Relaxed point defects in Pr2O2S (P-3m1)

Each is one defect in a periodic cell, named by the atoms that it adds and removes. Nearby atoms may have rearranged, and its site needn't be the most stable one. Unless it was free, the lattice is the bulk crystal's, which may come from another functional.

S in place of one Pr atom (O20Pr19S11, charge -1), loosely relaxed in r2SCAN:
50
Lattice="6.0207 3.476 6.8954 -4.0138 6.9521 6.8954 -4.0138 -6.9521 6.8954" pbc="T T T"
S -0.28 1.473 2.578
O -0.083 2.187 4.123
O -2.045 -1.11 4.305
Pr 2.087 1.114 4.922
Pr -2.12 1.117 5.081
S -1.974 -3.429 6.845
S -1.987 3.454 6.848
S 0.006 0.04 6.857
S 1.983 3.469 6.871
Pr -2.025 -1.191 8.828
Pr 2 -1.158 8.831
Pr 0.008 2.329 8.818
Pr 4.055 2.302 8.812
Pr -2.069 5.85 8.824
Pr 1.96 5.873 8.767
Pr -4.022 2.282 8.851
O -1.993 1.158 9.424
O 2.028 1.157 9.437
O -4.056 4.579 9.437
O -0.02 4.658 9.402
O 0.014 -2.286 9.471
O -4.037 -1.969 9.53
O 4.063 4.78 9.484
O -1.723 7.996 9.537
O -1.979 -1.159 11.249
O 2.005 -1.146 11.231
O -4.022 2.299 11.223
O 0.011 2.332 11.197
O -2.021 5.754 11.24
O 2 5.76 11.189
O -6.083 -1.142 11.257
Pr -4.031 -2.238 11.77
Pr -1.992 1.158 11.843
Pr -0.024 4.623 11.804
Pr 1.991 8.125 11.845
Pr 0.015 -2.288 11.897
Pr 1.997 1.13 11.876
Pr -6.051 1.18 11.886
Pr -4.045 4.624 11.853
S -4.034 -0.008 13.74
S -0.059 0.05 13.753
S -2.01 3.505 13.755
S 1.964 3.481 13.768
S -0.001 6.937 13.775
S 1.98 10.37 13.755
Pr -0.017 2.301 15.718
Pr -4.044 2.366 15.711
O -2.051 1.16 16.337
O -0.021 4.646 16.351
O -3.992 2.363 18.154

S in place of one Pr atom (O20Pr19S11, charge -3), loosely relaxed in r2SCAN:
50
Lattice="6.0207 3.476 6.8954 -4.0138 6.9521 6.8954 -4.0138 -6.9521 6.8954" pbc="T T T"
O -1.893 -1.302 4.338
O 0.01 2.312 4.317
Pr -2.108 1.107 4.796
Pr 2.077 1.096 4.869
S 1.983 3.445 6.738
S 0.044 0.028 6.812
S -1.965 3.415 6.817
S -1.949 -3.458 6.887
S -4.029 6.905 6.931
Pr 2.018 -1.213 8.809
Pr -1.901 -1.109 8.781
Pr -3.952 2.185 8.832
Pr 4.027 2.201 8.78
Pr 0.133 2.36 8.783
Pr -2.037 5.77 8.781
Pr 2.02 5.807 8.809
O 2.034 1.044 9.42
O -1.846 1.203 9.399
O -3.981 4.493 9.421
O -0.035 4.643 9.385
O 0.064 -2.341 9.456
O -1.7 7.898 9.511
O 3.028 3.99 9.648
S -4.751 -4.175 9.668
O -3.929 -1.065 9.7
O 2.054 -1.176 11.24
O -3.948 2.226 11.213
O 0.078 2.296 11.194
O -2.014 5.704 11.218
O 1.916 5.87 11.246
O -1.812 -1.171 11.258
O -6.125 -1.11 11.282
Pr -4.004 -2.194 11.722
Pr -1.92 1.109 11.812
Pr 2.08 1.127 11.843
Pr -3.971 4.55 11.845
Pr 0.019 4.608 11.778
Pr 0.081 -2.338 11.905
Pr -6.004 1.15 11.872
Pr 2.004 8.125 11.858
S -3.987 -0.031 13.712
S 2.051 3.478 13.655
S 0.029 0.029 13.805
S -1.948 3.437 13.756
S -0.011 6.871 13.753
Pr -4.033 2.299 15.713
Pr 0.016 2.297 15.739
O -2.042 1.195 16.347
O -0.019 4.663 16.334
O -4.002 2.344 18.142

S in place of one Pr atom (O20Pr19S11, charge -5), loosely relaxed in r2SCAN:
50
Lattice="6.0207 3.476 6.8954 -4.0138 6.9521 6.8954 -4.0138 -6.9521 6.8954" pbc="T T T"
S 0.031 0.542 2.972
O -2.08 -1.291 4.373
Pr -1.961 1.213 4.8
Pr 1.968 1.174 4.813
O -0.014 2.565 4.777
S 2.045 3.56 6.834
S -1.965 -3.47 6.892
S 0.017 0.008 6.858
S -2.087 3.521 6.877
Pr 0.053 2.368 8.748
Pr -1.985 -1.142 8.79
Pr 2.013 -1.112 8.785
Pr -4.007 2.292 8.778
Pr 4.037 2.416 8.792
Pr -2.081 5.822 8.798
Pr 1.839 5.906 8.823
O 0.045 -2.223 9.437
O 1.97 1.143 9.413
O -1.956 1.2 9.384
O -4.08 4.462 9.394
O -0.053 4.604 9.376
O -3.978 -1.906 9.501
O 3.119 4.298 9.634
O -0.923 7.554 9.701
O -0.018 -4.418 11.227
O -6.075 -1.094 11.205
O -1.917 -1.065 11.2
O 2.036 -1.103 11.199
O -3.997 2.282 11.183
O 0.019 2.347 11.165
O 1.904 5.987 11.243
O -1.987 5.587 11.284
Pr -4.004 -2.21 11.803
Pr -6.035 1.195 11.838
Pr -1.972 1.209 11.807
Pr 1.996 1.174 11.845
Pr -4.045 4.682 11.765
Pr 0.029 4.68 11.771
Pr 1.937 8.226 11.806
Pr 0.024 -2.222 11.89
S -4.032 0.08 13.661
S 2.045 3.522 13.697
S -0.056 6.981 13.737
S -0.059 0.081 13.791
S -1.97 3.507 13.756
Pr 0.049 2.341 15.688
Pr -3.974 2.383 15.691
O -1.963 1.308 16.307
O -0.02 4.672 16.305
S -1.997 3.482 20.519

S in place of one Pr atom (O20Pr19S11, charge -2, atomic moments summing to 0.8 μB), loosely relaxed in r2SCAN:
50
Lattice="6.0207 3.476 6.8954 -4.0138 6.9521 6.8954 -4.0138 -6.9521 6.8954" pbc="T T T"
O -0.03 2.325 4.164
O -1.969 -1.262 4.348
Pr -2.119 1.086 4.901
Pr 2.086 1.101 4.871
S 0.038 0.038 6.804
S -1.967 3.423 6.821
S 1.966 3.432 6.784
S -1.942 -3.458 6.876
Pr 2.027 -1.188 8.822
Pr -1.914 -1.14 8.799
Pr 4.035 2.238 8.792
Pr -3.985 2.255 8.824
Pr 0.063 2.324 8.79
Pr -2.025 5.787 8.788
Pr 2.012 5.819 8.819
O 2.02 1.099 9.432
O -1.933 1.178 9.413
O -4 4.547 9.43
O -0.007 4.62 9.4
S -4.69 -4.243 9.517
O 0.057 -2.313 9.467
O 3.524 4.283 9.54
O -1.689 7.904 9.52
O -3.927 -1.716 9.573
O 2.035 -1.167 11.236
O -3.976 2.258 11.208
O 0.051 2.304 11.198
O -2.015 5.715 11.223
O 1.943 5.822 11.244
O -6.059 -1.122 11.265
O -1.878 -1.133 11.265
Pr -3.988 -2.188 11.822
Pr -1.943 1.148 11.838
Pr -0.006 4.61 11.806
Pr 0.053 -2.325 11.911
Pr 2.045 1.117 11.874
Pr -6.028 1.167 11.892
Pr -4.004 4.578 11.852
Pr 2.013 8.13 11.855
S -3.992 0.001 13.729
S 2.017 3.478 13.722
S -0.01 6.894 13.745
S 0.003 0.029 13.791
S -1.974 3.466 13.77
S 2.008 10.362 13.785
Pr -4.034 2.318 15.718
Pr 0.004 2.289 15.74
O -2.033 1.188 16.349
O 0.002 4.646 16.345
O -3.996 2.351 18.147

S in place of one Pr atom (O20Pr19S11, charge -4, atomic moments summing to 0.7 μB), loosely relaxed in r2SCAN:
50
Lattice="6.0207 3.476 6.8954 -4.0138 6.9521 6.8954 -4.0138 -6.9521 6.8954" pbc="T T T"
S 0.065 1.015 2.648
O -2.013 -1.244 4.371
O -0.018 2.431 4.642
Pr 2.022 1.138 4.814
Pr -2.025 1.179 4.8
S 0.02 0.012 6.846
S 2.004 3.521 6.811
S -1.976 -3.48 6.902
S -2.043 3.511 6.862
Pr -1.988 -1.141 8.792
Pr 2.012 -1.122 8.796
Pr -3.998 2.328 8.792
Pr 0.064 2.355 8.769
Pr 4.023 2.413 8.811
Pr -2.07 5.827 8.814
Pr 1.8 5.911 8.831
O 0.039 -2.231 9.444
O 2 1.136 9.432
O -1.961 1.202 9.394
O -4.059 4.548 9.429
O -0.09 4.591 9.393
O -3.981 -1.926 9.506
O 3.028 4.239 9.657
O -0.802 7.47 9.751
O -0.013 -4.429 11.242
O -6.067 -1.102 11.218
O -1.936 -1.089 11.208
O 2.031 -1.112 11.214
O -4.002 2.29 11.188
O 0.027 2.343 11.184
O -2.057 5.653 11.286
O 1.907 5.977 11.259
Pr -4.006 -2.246 11.783
Pr -6.031 1.187 11.836
Pr -1.973 1.192 11.813
Pr -4.046 4.624 11.83
Pr -0.003 4.689 11.773
Pr 1.941 8.214 11.808
Pr 0.01 -2.223 11.893
Pr 2.017 1.178 11.853
S -4.044 0.052 13.652
S 2.037 3.536 13.699
S -0.059 0.063 13.785
S -1.976 3.506 13.755
S -0.047 6.988 13.754
Pr 0.05 2.341 15.688
Pr -3.97 2.368 15.7
O -1.954 1.303 16.31
O -0.003 4.682 16.306
S -2.003 3.454 20.587

Pr in place of one O atom (O19Pr21S10, charge +1, atomic moments summing to 1 μB), loosely relaxed in r2SCAN:
50
Lattice="6.0207 3.476 6.8954 -4.0138 6.9521 6.8954 -4.0138 -6.9521 6.8954" pbc="T T T"
O 2.054 1.143 2.503
O -2.049 -1.25 4.304
Pr -2.291 0.989 4.804
Pr 2.307 1.019 4.798
Pr 0.004 2.312 6.062
S -2.012 -3.467 6.91
S 0.002 -0.171 6.938
S -4.021 0 6.916
S -2.162 3.533 6.945
S 2.165 3.549 6.924
S -4.013 6.948 6.893
Pr -4.023 -4.644 8.826
Pr -1.993 -1.151 8.815
Pr 4.034 2.266 8.804
Pr -2.018 5.779 8.797
Pr 1.978 5.827 8.796
Pr 2.021 -1.156 8.851
Pr -4.027 2.296 8.867
Pr 0.001 2.309 9.116
O -4.021 -2.274 9.394
O 0.01 -2.3 9.438
O -4.013 4.613 9.445
O 3.969 4.598 9.406
O 1.986 1.149 9.499
O -2 1.184 9.51
O -0.004 4.605 9.471
O 1.998 -1.166 11.246
O -6.047 -1.071 11.167
O -1.967 -1.086 11.2
O -1.976 5.734 11.184
O 1.923 5.807 11.182
O -4.024 2.318 11.261
O 0.008 2.317 11.379
Pr -4.015 -2.004 11.698
Pr 0.007 -2.32 11.823
Pr -4.016 4.636 11.823
Pr 2.07 8.12 11.798
Pr 2.01 1.093 11.931
Pr -6.045 1.202 11.869
Pr -2.028 1.182 11.925
Pr -0.018 4.644 11.911
S -4.03 0.019 13.79
S -0.008 -0.026 13.803
S -2.018 3.51 13.787
S 0.032 6.94 13.797
Pr -0.025 2.336 15.663
Pr -3.993 2.357 15.665
O -1.995 1.167 16.291
O -0.01 4.656 16.349
O -3.907 2.32 18.056

Pr in place of one O atom (O19Pr21S10, charge +3), relaxed in r2SCAN:
50
Lattice="6.0207 3.476 6.8954 -4.0138 6.9521 6.8954 -4.0138 -6.9521 6.8954" pbc="T T T"
O 1.99 1.162 2.522
O -2.022 -1.237 4.303
Pr -2.312 0.973 4.796
Pr 2.304 1.012 4.792
Pr -0.003 2.322 6.291
S 0.002 -0.171 6.844
S -1.997 -3.472 6.897
S -3.994 0.002 6.916
S -2.173 3.553 6.852
S 2.168 3.556 6.853
Pr -4.033 -4.651 8.722
Pr -2.003 -1.156 8.814
Pr 2.042 -1.156 8.842
Pr 4.057 2.257 8.804
Pr -2.018 5.791 8.8
Pr 1.97 5.838 8.801
Pr -4.024 2.274 8.861
Pr 0.017 2.311 9.294
O -4.014 -2.33 9.412
O 0.007 -2.273 9.421
O -3.992 4.601 9.432
O 3.993 4.609 9.421
O -1.974 1.183 9.517
O 1.998 1.161 9.505
O -0.01 4.602 9.488
O 2.019 -1.16 11.232
O -6.044 -1.093 11.15
O -1.994 -1.102 11.2
O -4.021 2.286 11.246
O -1.979 5.759 11.191
O 1.939 5.811 11.188
O 0.018 2.318 11.49
Pr -4.026 -1.983 11.688
Pr 0.04 -2.286 11.793
Pr -4.006 4.574 11.804
Pr 2.021 8.155 11.768
Pr -6.044 1.188 11.855
Pr 2.047 1.081 11.958
Pr -2.04 1.167 11.961
Pr -0.019 4.669 11.953
S -4.044 0.001 13.791
S -0.013 -0.043 13.795
S -2.03 3.517 13.791
S 0.031 6.967 13.776
Pr -0.03 2.332 15.641
Pr -4.006 2.371 15.645
O -2.011 1.169 16.281
O -0.003 4.65 16.327
O -3.957 2.335 18.037
S -2.014 3.465 20.659

Pr in place of one O atom (O19Pr21S10, charge +5), loosely relaxed in r2SCAN:
50
Lattice="6.0207 3.476 6.8954 -4.0138 6.9521 6.8954 -4.0138 -6.9521 6.8954" pbc="T T T"
O -1.635 1.347 2.812
O 1.646 1.386 2.856
Pr -0.046 2.265 4.097
O -2.072 -1.198 4.341
Pr 2.487 0.95 5.336
Pr -2.468 0.84 5.356
S 0.017 0.15 6.693
S -1.843 3.366 6.677
S -1.903 -3.35 6.845
S 1.963 3.453 6.789
Pr -4.01 -4.594 7.967
Pr 2.017 -1.176 8.841
Pr 0.008 2.313 8.786
Pr -2.056 -1.203 8.945
Pr -3.983 2.291 8.905
Pr 4.089 2.33 8.898
Pr 2.003 5.798 8.927
Pr -2.032 5.885 8.942
O -1.985 1.129 9.401
O 2.046 1.154 9.369
O -0.041 4.654 9.407
O -0.047 -2.26 9.47
O -3.962 4.666 9.464
O -3.989 -2.803 9.767
O 0.009 2.31 11.182
O -4.008 2.353 11.239
O 1.97 -1.18 11.281
O -5.97 -1.078 11.269
O -2.058 -1.061 11.28
O 1.953 5.671 11.276
O -1.929 5.817 11.282
Pr 1.944 1.106 11.747
Pr -0.053 -2.329 11.833
Pr -6.021 1.24 11.812
Pr -1.991 1.268 11.837
Pr -0.056 4.544 11.854
Pr -3.985 4.672 11.871
Pr 2.126 8.061 11.869
Pr -4.001 -1.796 12.253
S -0.167 0.027 13.749
S 2.013 10.305 13.747
S -2.038 3.482 13.868
S 0.225 6.858 13.893
S -4.07 0.233 13.969
S 1.835 3.249 13.951
Pr -0.094 2.287 15.807
Pr -4.045 2.392 15.823
O -2.029 1.105 16.407
O -0.009 4.644 16.358
O -3.923 2.288 18.178

Pr in place of one O atom (O19Pr21S10, charge -1), relaxed in r2SCAN:
50
Lattice="6.0207 3.476 6.8954 -4.0138 6.9521 6.8954 -4.0138 -6.9521 6.8954" pbc="T T T"
S 0.003 -0.002 0.015
O -2.091 -1.269 4.308
Pr -2.247 1.018 4.831
Pr 2.276 1.045 4.831
Pr 0.001 2.3 5.833
S -2.016 -3.461 6.921
S 0.002 -0.156 6.988
S -2.138 3.522 6.996
S 2.134 3.528 6.977
Pr -1.991 -1.156 8.825
Pr 4.023 2.287 8.81
Pr -2.018 5.779 8.801
Pr 1.997 5.814 8.798
Pr 2.006 -1.16 8.852
Pr -4.024 2.315 8.866
Pr -4.011 -4.645 8.967
Pr -0.002 2.309 8.972
O -4.025 -2.218 9.379
O -0.004 4.606 9.443
O 3.941 4.589 9.382
O -1.896 8.067 9.381
O 0.014 -2.316 9.455
O 1.98 1.133 9.48
O -2.015 1.186 9.487
O -4.026 4.618 9.454
O -1.95 -1.052 11.208
O -6.04 -1.035 11.188
O -1.962 5.708 11.186
O 1.89 5.791 11.183
O 1.976 -1.176 11.254
O -4.027 2.343 11.262
O 0.005 2.312 11.3
Pr -4.004 -2.055 11.73
Pr -0.033 -2.356 11.846
Pr -4.026 4.698 11.833
Pr 2.123 8.087 11.816
Pr 1.981 1.092 11.907
Pr -6.048 1.217 11.88
Pr -2.018 1.2 11.892
Pr -0.02 4.622 11.872
S -4.017 0.036 13.781
S -0.012 -0.014 13.809
S -2.016 3.506 13.786
S 1.982 3.472 13.802
S 0.036 6.923 13.803
Pr -3.992 2.346 15.696
Pr -0.017 2.334 15.69
O -1.983 1.167 16.304
O -0.012 4.667 16.361
O -3.859 2.297 18.083

Pr in place of one O atom (O19Pr21S10, charge +2, atomic moments summing to 0.5 μB), loosely relaxed in r2SCAN:
50
Lattice="6.0207 3.476 6.8954 -4.0138 6.9521 6.8954 -4.0138 -6.9521 6.8954" pbc="T T T"
O 2.036 1.15 2.497
O -2.032 -1.23 4.304
Pr -2.321 1.013 4.813
Pr 2.362 1.011 4.768
Pr 0.056 2.269 6.182
S -2.012 -3.473 6.902
S -0.025 -0.21 6.874
S -4.016 0.001 6.92
S -2.132 3.529 6.916
S 2.181 3.588 6.889
Pr -4.023 -4.655 8.771
Pr -2.011 -1.163 8.826
Pr 2.028 -1.15 8.842
Pr 4.034 2.276 8.811
Pr -2.025 5.776 8.79
Pr 1.975 5.84 8.799
Pr -4.027 2.285 8.86
Pr -0.017 2.326 9.209
O -4.023 -2.321 9.414
O 0.006 -2.282 9.427
O -4.016 4.608 9.432
O 3.989 4.618 9.429
O -1.993 1.17 9.521
O 1.973 1.171 9.492
O -0.006 4.617 9.487
O -6.032 -1.081 11.161
O -1.992 -1.11 11.207
O 2.011 -1.147 11.232
O -4.027 2.291 11.25
O -2.001 5.739 11.182
O 1.92 5.82 11.189
O 0 2.323 11.431
Pr -4.038 -2.036 11.706
Pr 0.025 -2.291 11.806
Pr -4.02 4.591 11.804
Pr 2.066 8.143 11.797
Pr 2.028 1.104 11.936
Pr -6.048 1.198 11.858
Pr -2.04 1.158 11.944
Pr -0.03 4.658 11.935
S -4.041 -0.001 13.784
S -0.002 -0.025 13.799
S -2.024 3.51 13.788
S 0.036 6.956 13.802
Pr -3.987 2.369 15.645
Pr -0.025 2.334 15.653
O -1.996 1.168 16.289
O -0.015 4.653 16.336
O -3.903 2.349 18.038
S -2.011 3.472 20.671

Pr in place of one O atom (O19Pr21S10, charge +4, atomic moments summing to 0.6 μB), loosely relaxed in r2SCAN:
50
Lattice="6.0207 3.476 6.8954 -4.0138 6.9521 6.8954 -4.0138 -6.9521 6.8954" pbc="T T T"
O 1.687 1.379 2.856
Pr -0.22 2.2 4.171
O -2.082 -1.207 4.343
Pr 2.469 0.963 5.222
Pr -2.515 0.807 5.397
S 0.018 0.149 6.69
S -1.841 3.372 6.688
S -1.895 -3.348 6.837
S 1.948 3.442 6.769
Pr -3.936 -4.568 8.12
Pr 2.027 -1.17 8.819
Pr 0.004 2.314 8.787
Pr -2.04 -1.2 8.947
Pr -3.993 2.302 8.896
Pr 4.067 2.335 8.877
Pr 2.015 5.786 8.915
Pr -2.026 5.877 8.912
O -1.988 1.142 9.406
O 2.029 1.157 9.377
O -0.032 4.643 9.407
O -0.028 -2.263 9.47
O -3.975 4.674 9.454
O 4.286 4.78 9.671
O -3.949 -2.727 9.785
O 1.985 -1.176 11.24
O 0.011 2.309 11.192
O -3.997 2.359 11.233
O -5.996 -1.057 11.276
O -2.007 -1.043 11.284
O 1.946 5.674 11.289
O -1.926 5.785 11.258
Pr 1.942 1.086 11.764
Pr -6.02 1.25 11.824
Pr -0.019 -2.318 11.854
Pr -1.983 1.263 11.856
Pr -0.058 4.551 11.851
Pr -3.989 4.683 11.857
Pr 2.123 8.063 11.892
Pr -3.99 -1.806 12.162
S -0.114 0.022 13.769
S 2.02 10.347 13.754
S -2.027 3.478 13.865
S 0.191 6.872 13.878
S -4.066 0.211 13.951
S 1.817 3.24 13.981
Pr -0.084 2.273 15.824
Pr -4.026 2.387 15.811
O -2.019 1.092 16.415
O 0 4.647 16.36
O -3.894 2.308 18.164

Pr in place of one O atom (O19Pr21S10, charge -2, atomic moments summing to 0.5 μB), relaxed in r2SCAN:
50
Lattice="6.0207 3.476 6.8954 -4.0138 6.9521 6.8954 -4.0138 -6.9521 6.8954" pbc="T T T"
O -2.102 -1.263 4.316
Pr -2.225 1.015 4.852
Pr 2.239 1.055 4.852
Pr -0.012 2.401 5.81
S -2.005 -3.464 6.918
S -3.994 6.943 6.918
S -0.013 -0.108 6.989
S -2.172 3.527 7.013
S 2.158 3.53 6.979
Pr 1.998 -1.163 8.849
Pr -1.999 -1.145 8.835
Pr 4.031 2.286 8.817
Pr -2.02 5.782 8.809
Pr 2.003 5.803 8.805
Pr -4.025 2.291 8.893
Pr -4.015 -4.646 8.964
Pr 0.013 2.307 8.966
O -4.025 -2.264 9.323
O 0.032 -2.336 9.441
O -0.008 4.601 9.445
O 3.946 4.576 9.393
O -1.909 8.067 9.393
O 1.99 1.128 9.484
O -1.982 1.211 9.466
O -4.026 4.63 9.46
O -6.156 -1.065 11.181
O -1.823 -1.086 11.2
O -1.955 5.718 11.196
O 1.882 5.761 11.19
O 1.999 -1.184 11.252
O 0.005 2.296 11.298
O -4.023 2.435 11.274
Pr -3.995 -1.914 11.656
Pr 0.01 -2.374 11.845
Pr -4.028 4.726 11.846
Pr 2.095 8.055 11.819
Pr 1.975 1.074 11.912
Pr -5.983 1.182 11.855
Pr -2.068 1.163 11.865
Pr -0.026 4.599 11.873
S -4.014 0.034 13.825
S -0.023 -0.014 13.81
S -2.016 3.493 13.786
S 1.978 3.47 13.804
S 0.024 6.912 13.81
Pr -3.997 2.331 15.701
Pr -0.015 2.336 15.702
O -1.997 1.144 16.297
O -0.039 4.682 16.343
O -3.874 2.276 18.088

Pr in place of one S atom (O20Pr21S9, charge +1, atomic moments summing to 2.1 μB), loosely relaxed in r2SCAN:
50
Lattice="6.0207 3.476 6.8954 -4.0138 6.9521 6.8954 -4.0138 -6.9521 6.8954" pbc="T T T"
O 2.001 1.197 2.657
O -2.012 -1.187 4.387
O -0.023 2.336 4.367
Pr -1.99 1.138 4.994
Pr 1.985 1.242 5.048
S -2.04 -3.458 6.889
S -4.003 -0.005 6.938
S -0.018 0.003 6.927
S -1.965 3.426 6.913
S 1.986 3.476 6.896
Pr -3.377 5.902 6.877
Pr 2.049 5.688 8.735
Pr 1.983 -1.142 8.792
Pr -3.975 2.384 8.806
Pr -4.017 -4.647 8.855
Pr -2.054 -1.147 8.863
Pr -0.02 2.263 8.868
Pr 3.921 2.341 8.933
Pr -1.694 5.851 9.259
O -0.022 -2.286 9.423
O -3.889 4.847 9.362
O -4.097 -2.292 9.487
O 1.971 1.142 9.486
O -2.043 1.153 9.49
O 4.025 4.628 9.462
O 0.132 4.51 9.561
O 1.99 -1.144 11.183
O -3.995 2.43 11.186
O 2.032 5.632 11.171
O -2.055 -1.169 11.258
O -6.257 -1.145 11.306
O -0.038 2.26 11.296
Pr 1.776 7.886 11.438
O -1.921 5.813 11.509
Pr -6.016 1.293 11.728
Pr -0.002 -2.33 11.826
Pr -4.086 -2.305 11.859
Pr -2.047 1.144 11.879
Pr 1.977 1.133 11.891
Pr -3.998 4.687 11.895
Pr 0.071 4.526 11.982
S -4.258 -0.034 13.777
S 0.009 -0.034 13.779
S -2.03 3.472 13.801
S 0.14 7.122 13.797
Pr -4.094 2.37 15.638
Pr -0.034 2.331 15.702
O -2.068 1.097 16.083
O 0.019 4.671 16.272
O -4.072 2.339 18.026

Pr in place of one S atom (O20Pr21S9, charge +3, atomic moments summing to 1 μB), loosely relaxed in r2SCAN:
50
Lattice="6.0207 3.476 6.8954 -4.0138 6.9521 6.8954 -4.0138 -6.9521 6.8954" pbc="T T T"
O 2.03 1.244 2.652
O -1.993 -1.189 4.378
O -0.006 2.375 4.361
Pr -1.955 1.134 4.966
Pr 2.001 1.282 5.054
Pr -3.448 5.762 6.828
S -2.035 -3.45 6.882
S -4.002 0.017 6.93
S 0.002 0.027 6.919
S -1.957 3.445 6.906
S 2.026 3.476 6.878
Pr 2.081 5.651 8.668
Pr -2.07 -1.114 8.839
Pr 1.982 -1.138 8.801
Pr -3.967 2.375 8.802
Pr -4.006 -4.571 8.87
Pr -0.019 2.278 8.872
Pr 3.887 2.323 8.965
Pr -1.688 5.899 9.246
O -3.863 4.93 9.251
O -0.038 -2.237 9.413
O 4.092 4.606 9.408
O -4.149 -2.247 9.499
O 1.982 1.147 9.494
O -2.042 1.179 9.488
O 0.119 4.541 9.53
O 2.066 5.57 11.108
O 1.989 -1.166 11.204
O -2.085 -1.144 11.249
O -4.011 2.474 11.171
O -0.036 2.267 11.286
Pr 1.775 7.795 11.336
O -6.407 -1.116 11.414
O -1.871 5.859 11.487
Pr -5.988 1.338 11.723
Pr -0.062 -2.236 11.779
Pr -4.091 -2.29 11.858
Pr 1.981 1.138 11.905
Pr -2.047 1.175 11.878
Pr -3.97 4.725 11.905
Pr 0.087 4.511 11.963
S -4.3 -0.012 13.755
S 0.009 -0.009 13.77
S -2.028 3.509 13.785
S 0.204 7.188 13.777
Pr -4.084 2.432 15.627
Pr -0.067 2.355 15.664
O -2.098 1.077 16.013
O 0.036 4.678 16.286
O -3.977 2.395 18.093

Pr in place of one S atom (O20Pr21S9, charge +5), relaxed in r2SCAN:
50
Lattice="6.0207 3.476 6.8954 -4.0138 6.9521 6.8954 -4.0138 -6.9521 6.8954" pbc="T T T"
O 1.878 1.072 2.503
O -1.993 -1.23 4.363
O 0 2.398 4.395
Pr -1.956 1.099 4.942
Pr 1.971 1.233 5.053
S -2.037 3.644 6.842
S -2.086 -3.542 6.892
S -3.978 -0.016 6.918
S -0.029 0.041 6.919
S 2.059 3.472 6.865
Pr -3.015 6.184 6.871
Pr -3.951 2.42 8.699
Pr 2.113 5.657 8.727
Pr 1.956 -1.178 8.77
Pr -2.079 -1.094 8.816
Pr 0.017 2.259 8.869
Pr 3.885 2.259 8.936
Pr -4.045 -4.465 8.958
O -3.86 5.03 9.075
O -0.08 -2.291 9.381
O -2.03 1.205 9.428
O 4.145 4.568 9.375
Pr -1.673 5.734 9.382
O 1.971 1.093 9.497
O -4.203 -2.194 9.575
O 0.187 4.501 9.577
O -3.951 2.568 11.07
O 1.988 -1.243 11.221
O -2.06 -1.122 11.223
O 2.092 5.625 11.151
O -0.022 2.243 11.285
O -1.875 5.778 11.541
Pr 1.764 7.825 11.503
O -6.592 -0.901 11.584
Pr -5.899 1.458 11.58
Pr -0.106 -2.266 11.703
Pr -2.021 1.204 11.82
Pr -3.989 -2.294 11.906
Pr 1.971 1.101 11.9
Pr 0.128 4.478 12.023
Pr -4.007 4.718 11.996
S 0.019 -0.06 13.773
S -4.313 -0.007 13.756
S -2.065 3.434 13.801
S 0.086 7.104 13.771
Pr -4.113 2.349 15.647
Pr -0.101 2.353 15.625
O -2.099 1.042 16.162
O 0.064 4.683 16.215
O -4.074 2.328 18.057

Pr in place of one S atom (O20Pr21S9, charge -1, atomic moments summing to 1.2 μB), loosely relaxed in r2SCAN:
50
Lattice="6.0207 3.476 6.8954 -4.0138 6.9521 6.8954 -4.0138 -6.9521 6.8954" pbc="T T T"
O 1.939 1.342 2.64
O -2.022 -1.194 4.353
O -0.03 2.331 4.35
Pr -1.971 1.124 4.964
Pr 2.02 1.233 5.021
S -2.034 -3.46 6.89
S -4.014 -0.002 6.921
S -0.013 -0.027 6.927
S -1.909 3.275 6.906
S 1.983 3.487 6.902
Pr -3.294 5.693 6.904
Pr -4.056 -4.652 8.823
Pr 1.991 -1.15 8.796
Pr -3.972 2.364 8.812
Pr 1.954 5.753 8.79
Pr -2.033 -1.168 8.87
Pr -0.022 2.247 8.862
Pr 3.93 2.359 8.886
O -3.953 4.752 9.292
Pr -1.622 6.023 9.252
O -0.004 -2.257 9.438
O 4 4.636 9.444
O -4.075 -2.293 9.491
O -2.043 1.124 9.504
O 1.981 1.139 9.469
O 0.083 4.446 9.511
O -0.082 -4.483 11.167
O 2 -1.121 11.191
O -3.999 2.39 11.2
O 2.086 5.598 11.212
O -2.052 -1.171 11.267
O -0.032 2.26 11.283
O -6.179 -1.13 11.385
Pr 1.641 7.869 11.443
O -2.084 5.791 11.488
Pr -6.017 1.27 11.773
Pr -4.076 -2.332 11.865
Pr 0.012 -2.288 11.868
Pr -2.032 1.146 11.893
Pr 1.976 1.155 11.872
Pr 0.033 4.621 11.911
Pr -4.033 4.656 11.858
S -4.144 -0.004 13.771
S -0.011 0.007 13.786
S -2.021 3.485 13.787
S 0.065 7.031 13.806
Pr -4.066 2.351 15.677
Pr -0.002 2.354 15.729
O -1.949 1.209 16.1
O 0.019 4.67 16.312

Pr in place of one S atom (O20Pr21S9, charge -3, atomic moments summing to 1 μB), loosely relaxed in r2SCAN:
50
Lattice="6.0207 3.476 6.8954 -4.0138 6.9521 6.8954 -4.0138 -6.9521 6.8954" pbc="T T T"
O -0.017 2.346 4.319
O -2.171 -1.11 4.399
Pr -1.997 1.191 4.955
Pr 2.016 1.27 4.968
S -1.963 3.488 6.717
S -2.034 -3.488 6.84
S -0.036 0.03 6.845
S 1.926 3.564 6.836
Pr -4.026 4.98 7.883
Pr -4.047 -4.74 8.81
Pr -2.072 -1.181 8.797
Pr 1.946 -1.097 8.814
Pr -0.177 2.391 8.845
Pr 1.969 5.898 8.802
Pr -4.053 2.069 8.92
Pr 3.626 2.502 8.962
Pr -1.618 6.07 9.026
O -4.03 -2.415 9.394
O -0.02 -2.266 9.427
O -1.962 -5.531 9.479
O -1.941 1.065 9.453
O 1.781 1.181 9.49
O 0.197 4.567 9.485
O 3.917 4.796 9.475
O -2.727 3.98 9.664
O -6.063 -1.17 11.179
O -1.999 -1.176 11.209
O 1.948 -1.154 11.25
O 2.028 5.82 11.24
O -4.12 2.246 11.292
O -0.067 2.336 11.274
O -1.927 5.961 11.371
Pr -3.985 4.689 11.547
Pr 1.976 8.104 11.647
Pr -4.038 -2.276 11.765
Pr -6.075 1.143 11.836
Pr -2.063 1.188 11.821
Pr -0.007 4.662 11.844
Pr -0.034 -2.272 11.851
Pr 1.938 1.153 11.878
S -4 0.048 13.72
S -2.028 3.529 13.727
S 1.988 3.481 13.738
S -0.071 6.957 13.736
S -0.025 0.013 13.766
Pr -3.984 2.397 15.675
Pr 0.069 2.368 15.675
O -1.934 1.265 16.239
O -0.196 4.627 16.338
O -3.955 2.439 18.126
